Relaxed crystal structures

K2MnPt3Se6 (R-3m), relaxed in r2SCAN+rVV10:
{"group": "R-3m", "cell": {"a": 7.225, "c": 19.534}, "sites": [["K", "6c", 0, 0, 0.2022], ["Mn", "3a", 0, 0, 0], ["Pt", "9e", 0.5, 0, 0], ["Se", "18h", 0.164, 0.836, 0.5988]]}

Cu2MnSnSe4 (I-42m), relaxed in HSE06:
{"group": "I-42m", "cell": {"a": 5.816, "c": 11.484}, "sites": [["Mn", "2a", 0, 0, 0], ["Sn", "2b", 0, 0, 0.5], ["Cu", "4d", 0, 0.5, 0.25], ["Se", "8i", 0.2516, 0.2516, 0.1335]]}

Ba3MnSe5 (I4/mcm), relaxed in r2SCAN+rVV10:
{"group": "I4/mcm", "cell": {"a": 8.61, "c": 14.521}, "sites": [["Ba", "4a", 0, 0, 0.25], ["Ba", "8h", 0.1591, 0.6591, 0], ["Mn", "4b", 0, 0.5, 0.25], ["Se", "4c", 0, 0, 0], ["Se", "16l", 0.1452, 0.6452, 0.6478]]}

MnRh2TeSe3 (Imm2), relaxed in r2SCAN+rVV10:
{"group": "Imm2", "cell": {"a": 7.495, "b": 7.588, "c": 10.629}, "sites": [["Mn", "2a", 0, 0, 0.961], ["Mn", "2b", 0, 0.5, 0.2486], ["Rh", "4d", 0, 0.2442, 0.6164], ["Rh", "4c", 0.2485, 0, 0.3698], ["Te", "4c", 0.269, 0, 0.1243], ["Se", "4d", 0, 0.2832, 0.8499], ["Se", "4d", 0, 0.2184, 0.3835], ["Se", "4c", 0.7703, 0, 0.6088]]}
